Relaxed surfaces of LaCo2B2 (I4/mmm)

Miller indices refer to the conventional cell with roughly a = 3.6 Å, c = 10.2 Å. A slab's termination, or an adsorbate's site, needn't be the most stable one. Unless it was free, the lattice is the bulk crystal's, which may come from another functional.

A (001) slab (8 B, 8 Co and 4 La atoms), relaxed in RPBE:
20
Lattice="5.1226 0 0 0 5.1226 0 0 0 25.9919" pbc="T T F"
La 0 0 8.18
B 2.561 0 9.565
B 0 2.561 9.565
Co 1.299 1.299 10.404
Co 3.824 1.299 10.404
Co 1.299 3.824 10.404
Co 3.824 3.824 10.404
B 0 0 11.244
B 2.561 2.561 11.322
La 2.561 0 12.996
La 0 2.561 12.996
B 0 0 14.67
B 2.561 2.561 14.748
Co 1.262 1.262 15.588
Co 3.86 1.262 15.588
Co 1.262 3.86 15.588
Co 3.86 3.86 15.588
B 2.561 0 16.427
B 0 2.561 16.427
La 2.561 2.561 17.812

A (001) slab with N added as an adsorbate (8 B, 8 Co, 4 La and 1 N atoms), relaxed in RPBE with the first 13 atoms held:
21
Lattice="5.1226 0 0 0 5.1226 0 0 0 25.9919" pbc="T T F"
La 0 0 6.93
B 2.561 0 8.315
B 0 2.561 8.315
Co 1.299 1.299 9.154
Co 3.824 1.299 9.154
Co 1.299 3.824 9.154
Co 3.824 3.824 9.154
B 0 0 9.994
B 2.561 2.561 10.072
La 2.561 0 11.746
La 0 2.561 11.746
B 0 0 13.42
B 2.561 2.561 13.498
Co 1.277 1.26 14.278
Co 3.845 1.26 14.278
Co 1.277 3.863 14.278
Co 3.845 3.863 14.278
B 0 2.562 14.953
B 2.561 5.121 15.443
La 2.562 2.561 16.702
N 2.56 5.119 16.836
